Relaxed structures from a DFT study of Al(Me-amd)(CH3)2 adsorbed on Al/Ni-terminated NiAl(110)

They can include metastable forms and reference structures, such as a clean host or a free molecule. Learned potentials proposed many of the starting structures, and made any amorphous part.

A slab (Al33C6H15N2Ni32), relaxed in rev-vdW-DF2 with the first 32 atoms held:
88
Lattice="9.9787 0 0 -3.3262 9.408 0 0 0 25" pbc="T T F"
Ni 0 0 6
Al 2.495 0 6
Ni 4.989 0 6
Al 7.484 0 6
Al -0.832 2.352 6
Ni 1.663 2.352 6
Al 4.158 2.352 6
Ni 6.652 2.352 6
Ni -1.663 4.704 6
Al 0.832 4.704 6
Ni 3.326 4.704 6
Al 5.821 4.704 6
Al -2.495 7.056 6
Ni 0 7.056 6
Al 2.495 7.056 6
Ni 4.989 7.056 6
Al 0.832 1.176 8.037
Ni 3.326 1.176 8.037
Al 5.821 1.176 8.037
Ni 8.316 1.176 8.037
Ni 0 3.528 8.037
Al 2.495 3.528 8.037
Ni 4.989 3.528 8.037
Al 7.484 3.528 8.037
Al -0.832 5.88 8.037
Ni 1.663 5.88 8.037
Al 4.158 5.88 8.037
Ni 6.653 5.88 8.037
Ni -1.663 8.232 8.037
Al 0.832 8.232 8.037
Ni 3.326 8.232 8.037
Al 5.821 8.232 8.037
Al 4.151 2.349 10.028
Ni 1.669 2.358 10.024
Al 9.143 2.352 10.038
Al 0.816 4.718 10.043
Ni 3.317 4.701 10.022
Ni 0 7.07 10.019
Al 2.491 7.06 10.038
Ni 4.992 7.054 10.018
Ni -3.316 9.403 10.014
Al 4.162 9.401 10.041
Al 2.502 0.015 10.073
Ni 5.007 0.032 10.058
Ni 6.639 2.349 10.142
Al 5.81 4.694 10.079
Ni 8.289 4.679 10.061
Al -2.493 7.057 10.05
Ni 8.34 1.156 11.919
Ni -0.034 3.535 11.944
Ni 3.362 1.256 12.016
Ni 4.876 3.482 11.988
Ni 1.65 5.914 11.966
Ni 6.647 5.892 11.966
Ni -1.669 8.242 11.979
Ni 3.326 8.219 11.951
Al 0.827 1.183 12.131
Al 2.423 3.573 12.116
Al -0.84 5.896 12.115
Al 4.153 5.882 12.135
Al 0.817 8.253 12.117
Al 5.819 8.232 12.157
Al 5.871 1.153 12.343
Al 7.416 3.524 12.388
Al 4.301 2.583 14.323
N 7.515 3.168 14.367
N 6.016 1.372 14.459
H -1.706 5.095 14.644
H 1.475 9.082 14.697
H 2.598 0.584 14.937
C 7.066 2.101 14.993
H 5.443 4.906 14.984
H 3.196 8.765 14.985
C 5.715 0.091 15.138
H -0.543 3.814 15.058
C 8.373 4.102 15.108
C 2.885 1.574 15.317
H 1.973 2.199 15.31
C 4.676 4.231 15.39
H 3.735 4.805 15.468
H 5.528 0.23 16.213
H 7.913 0.566 16.212
H 8.056 4.198 16.156
C 7.676 1.637 16.286
H 3.197 1.469 16.373
H 4.966 3.946 16.42
H 8.602 2.171 16.514
H 6.978 1.759 17.13

A slab (Al33C6H15N2Ni32), relaxed in rev-vdW-DF2 with the first 32 atoms held:
88
Lattice="9.9787 0 0 -3.3262 9.408 0 0 0 25" pbc="T T F"
Ni 0 0 6
Al 2.495 0 6
Ni 4.989 0 6
Al 7.484 0 6
Al -0.832 2.352 6
Ni 1.663 2.352 6
Al 4.158 2.352 6
Ni 6.652 2.352 6
Ni -1.663 4.704 6
Al 0.832 4.704 6
Ni 3.326 4.704 6
Al 5.821 4.704 6
Al -2.495 7.056 6
Ni 0 7.056 6
Al 2.495 7.056 6
Ni 4.989 7.056 6
Al 0.832 1.176 8.037
Ni 3.326 1.176 8.037
Al 5.821 1.176 8.037
Ni 8.316 1.176 8.037
Ni 0 3.528 8.037
Al 2.495 3.528 8.037
Ni 4.989 3.528 8.037
Al 7.484 3.528 8.037
Al -0.832 5.88 8.037
Ni 1.663 5.88 8.037
Al 4.158 5.88 8.037
Ni 6.653 5.88 8.037
Ni -1.663 8.232 8.037
Al 0.832 8.232 8.037
Ni 3.326 8.232 8.037
Al 5.821 8.232 8.037
Al 2.494 0.003 10.036
Ni 9.967 0.003 10.022
Ni 6.676 2.337 10.012
Ni 1.666 2.35 10.022
Al 4.152 2.359 10.037
Ni -1.653 4.701 10.019
Al 0.831 4.689 10.042
Al 5.829 4.702 10.042
Ni 0.003 7.042 10.004
Al -2.488 7.055 10.033
Ni 5 0.002 10.052
Al -0.826 2.348 10.066
Ni 3.338 4.734 10.076
Ni 4.969 7.038 10.109
Al 2.518 7.083 10.13
Al 4.14 9.37 10.098
Ni 4.987 3.548 11.942
Ni 6.673 5.879 11.94
Ni -1.652 8.231 11.948
Ni 8.3 1.148 12.018
Ni 3.331 1.173 11.965
Ni 0.003 3.525 11.992
Ni 1.617 5.825 11.95
Al 0.835 1.178 12.149
Al 5.809 1.25 12.082
Al 2.491 3.509 12.147
Al 7.493 3.533 12.134
Al 0.79 8.206 12.06
Al 5.882 8.235 12.1
Al -0.839 5.875 12.165
Ni 3.307 8.295 12.28
Al 4.163 5.899 12.352
Al 7.885 0.161 14.31
H 5.124 4.178 14.321
N 4.138 6.022 14.338
N 3.09 8.114 14.385
H 4.873 0.157 14.458
H 6.504 7.726 14.813
H 1.032 7.933 14.944
C 3.54 6.971 15.019
C 1.857 8.665 15.005
H 6.255 2.09 15.149
C 4.735 4.893 15.062
C 6.122 8.679 15.211
H -3.005 9.381 15.216
H 7.966 2.453 15.444
C 7.213 1.646 15.461
H 3.995 4.369 15.686
H 5.583 5.219 15.687
H 1.996 8.959 16.055
H 5.829 8.511 16.265
H 7.11 1.312 16.51
C 3.345 6.832 16.507
H 2.423 6.265 16.72
H 4.181 6.287 16.959
H 3.265 7.807 16.999

A slab (Al33C6H15N2Ni32), relaxed in rev-vdW-DF2 with the first 32 atoms held:
88
Lattice="9.9787 0 0 -3.3262 9.408 0 0 0 25" pbc="T T F"
Ni 0 0 6
Al 2.495 0 6
Ni 4.989 0 6
Al 7.484 0 6
Al -0.832 2.352 6
Ni 1.663 2.352 6
Al 4.158 2.352 6
Ni 6.652 2.352 6
Ni -1.663 4.704 6
Al 0.832 4.704 6
Ni 3.326 4.704 6
Al 5.821 4.704 6
Al -2.495 7.056 6
Ni 0 7.056 6
Al 2.495 7.056 6
Ni 4.989 7.056 6
Al 0.832 1.176 8.037
Ni 3.326 1.176 8.037
Al 5.821 1.176 8.037
Ni 8.316 1.176 8.037
Ni 0 3.528 8.037
Al 2.495 3.528 8.037
Ni 4.989 3.528 8.037
Al 7.484 3.528 8.037
Al -0.832 5.88 8.037
Ni 1.663 5.88 8.037
Al 4.158 5.88 8.037
Ni 6.653 5.88 8.037
Ni -1.663 8.232 8.037
Al 0.832 8.232 8.037
Ni 3.326 8.232 8.037
Al 5.821 8.232 8.037
Al 7.466 0.01 10.043
Ni 1.672 2.344 10.014
Al -0.833 2.356 10.038
Al 0.84 4.702 10.041
Ni 3.33 4.702 10.018
Al -2.494 7.063 10.028
Al 2.49 7.058 10.038
Ni 4.99 7.066 10.022
Ni 1.651 9.403 10.019
Ni 6.649 9.4 10.024
Al 4.158 2.35 10.05
Ni 6.668 2.386 10.06
Ni -1.664 4.718 10.142
Al 5.827 4.717 10.079
Ni -0.024 7.029 10.057
Al -0.843 9.396 10.073
Ni 8.298 1.206 11.944
Ni 0.027 3.512 11.919
Ni 3.316 1.179 11.979
Ni 4.977 3.529 11.966
Ni 1.676 5.884 11.951
Ni 6.659 6.003 11.988
Ni -1.727 8.172 12.015
Ni 3.291 8.233 11.966
Al 0.824 1.179 12.13
Al 5.804 1.179 12.116
Al 4.155 5.884 12.135
Al 0.807 8.239 12.116
Al 5.755 8.285 12.116
Al 2.495 3.53 12.157
Al -0.792 5.841 12.344
Al 7.466 3.594 12.39
Al 7.315 6.848 14.323
N 7.837 3.621 14.37
N -0.95 5.634 14.46
H 6.28 2.255 14.64
H 0.247 7.346 14.696
H -1.342 9.117 14.94
C -1.287 4.402 14.995
H 5.508 4.996 14.987
H 1.12 5.829 14.988
H 7.876 1.598 15.072
C 7.244 2.5 15.111
C 0.158 6.346 15.139
C -2.185 8.521 15.315
H -3.076 9.176 15.299
C 5.886 5.946 15.39
H 5.03 6.641 15.464
H 7.037 2.772 16.156
H 0.443 4.112 16.214
H -0.036 6.478 16.213
C -0.647 3.983 16.29
H 6.249 5.773 16.421
H -1.991 8.265 16.373
H -0.846 2.935 16.522
H -0.99 4.606 17.131

A slab (Al33C6H15N2Ni32), relaxed in rev-vdW-DF2 with the first 32 atoms held:
88
Lattice="9.9787 0 0 -3.3262 9.408 0 0 0 25" pbc="T T F"
Ni 0 0 6
Al 2.495 0 6
Ni 4.989 0 6
Al 7.484 0 6
Al -0.832 2.352 6
Ni 1.663 2.352 6
Al 4.158 2.352 6
Ni 6.652 2.352 6
Ni -1.663 4.704 6
Al 0.832 4.704 6
Ni 3.326 4.704 6
Al 5.821 4.704 6
Al -2.495 7.056 6
Ni 0 7.056 6
Al 2.495 7.056 6
Ni 4.989 7.056 6
Al 0.832 1.176 8.037
Ni 3.326 1.176 8.037
Al 5.821 1.176 8.037
Ni 8.316 1.176 8.037
Ni 0 3.528 8.037
Al 2.495 3.528 8.037
Ni 4.989 3.528 8.037
Al 7.484 3.528 8.037
Al -0.832 5.88 8.037
Ni 1.663 5.88 8.037
Al 4.158 5.88 8.037
Ni 6.653 5.88 8.037
Ni -1.663 8.232 8.037
Al 0.832 8.232 8.037
Ni 3.326 8.232 8.037
Al 5.821 8.232 8.037
Al 4.151 2.349 10.028
Ni 1.669 2.358 10.024
Al 9.142 2.352 10.038
Al 0.817 4.718 10.042
Ni 3.317 4.702 10.021
Ni 0 7.07 10.019
Al 2.491 7.06 10.038
Ni 4.992 7.054 10.018
Ni -3.317 9.402 10.014
Al 4.162 9.401 10.04
Al 2.502 0.015 10.072
Ni 5.006 0.031 10.057
Ni 6.638 2.349 10.143
Al 5.811 4.695 10.078
Ni 8.289 4.679 10.061
Al -2.493 7.057 10.05
Ni 8.337 1.156 11.919
Ni -0.032 3.537 11.943
Ni 3.358 1.253 12.013
Ni 4.875 3.484 11.987
Ni 1.65 5.914 11.966
Ni 6.647 5.893 11.967
Ni -1.669 8.243 11.979
Ni 3.326 8.221 11.952
Al 0.825 1.183 12.13
Al 2.424 3.573 12.116
Al -0.841 5.896 12.115
Al 4.152 5.882 12.136
Al 0.817 8.253 12.118
Al 5.819 8.232 12.157
Al 5.867 1.155 12.344
Al 7.415 3.525 12.388
Al 4.316 2.617 14.325
N 7.529 3.157 14.365
N 6.011 1.379 14.461
H -1.667 5.074 14.648
H 1.442 9.11 14.706
H 2.582 0.641 14.93
C 7.074 2.092 14.989
H -0.513 3.777 15.039
H 5.486 4.924 14.99
H 3.159 8.764 14.988
C 5.691 0.104 15.143
C 8.406 4.076 15.103
C 2.881 1.628 15.311
H 1.977 2.265 15.299
C 4.712 4.258 15.396
H 3.778 4.843 15.475
H 5.511 0.247 16.218
H 7.906 0.539 16.195
H 8.102 4.168 16.155
C 7.692 1.614 16.274
H 3.184 1.519 16.369
H 4.999 3.969 16.426
H 8.631 2.129 16.49
H 7.007 1.748 17.127

A slab (Al33C6H15N2Ni32), relaxed in rev-vdW-DF2 with the first 32 atoms held:
88
Lattice="9.9787 0 0 -3.3262 9.408 0 0 0 25" pbc="T T F"
Ni 0 0 6
Al 2.495 0 6
Ni 4.989 0 6
Al 7.484 0 6
Al -0.832 2.352 6
Ni 1.663 2.352 6
Al 4.158 2.352 6
Ni 6.652 2.352 6
Ni -1.663 4.704 6
Al 0.832 4.704 6
Ni 3.326 4.704 6
Al 5.821 4.704 6
Al -2.495 7.056 6
Ni 0 7.056 6
Al 2.495 7.056 6
Ni 4.989 7.056 6
Al 0.832 1.176 8.037
Ni 3.326 1.176 8.037
Al 5.821 1.176 8.037
Ni 8.316 1.176 8.037
Ni 0 3.528 8.037
Al 2.495 3.528 8.037
Ni 4.989 3.528 8.037
Al 7.484 3.528 8.037
Al -0.832 5.88 8.037
Ni 1.663 5.88 8.037
Al 4.158 5.88 8.037
Ni 6.653 5.88 8.037
Ni -1.663 8.232 8.037
Al 0.832 8.232 8.037
Ni 3.326 8.232 8.037
Al 5.821 8.232 8.037
Ni 4.992 0.002 10.012
Al 4.153 2.357 10.034
Ni 6.652 2.366 10.028
Al 9.144 2.351 10.025
Ni 3.318 4.703 10.015
Al 5.808 4.717 10.047
Ni 8.317 4.694 10.024
Ni 0.009 7.045 10.018
Al -2.493 7.055 10.036
Al 2.496 7.058 10.046
Al -0.825 9.402 10.046
Ni 0.001 0.008 10.142
Al 7.491 0.015 10.076
Ni 1.633 2.321 10.065
Al 0.823 4.691 10.076
Ni 5.008 7.092 10.059
Ni 3.34 1.188 11.942
Ni -1.64 8.193 11.929
Ni 8.322 1.276 11.979
Ni -0.071 3.441 12.023
Ni 4.959 3.526 11.965
Ni 1.665 5.895 11.974
Ni 6.647 5.917 11.954
Ni 3.321 8.236 11.96
Al 5.816 1.174 12.132
Al 2.467 3.541 12.106
Al 7.427 3.582 12.121
Al -0.829 5.866 12.141
Al 4.149 5.879 12.105
Al 0.834 8.238 12.151
Al 0.875 1.112 12.364
Al 5.816 8.28 12.402
Al -0.694 2.523 14.327
N 0.729 0.935 14.441
H 2.5 2.084 14.449
N 5.982 8.451 14.403
H 4.625 6.853 14.483
H 7.239 0.915 14.944
C 1.98 1.38 15.113
H 1.1 4.355 15.082
C -3.234 9.284 15.074
C 5.224 7.459 15.174
H 2.658 0.527 15.271
C 7.677 1.855 15.314
H 6.882 2.62 15.262
C 0.112 3.999 15.408
H -0.574 4.863 15.353
H 5.888 6.779 15.731
H 4.522 7.944 15.871
H 1.794 1.899 16.062
H 7.93 1.731 16.384
H 0.172 3.699 16.471
C -3.053 9.113 16.559
H -2.349 8.287 16.759
H 0.662 0.608 17.035
H 5.974 8.854 17.038
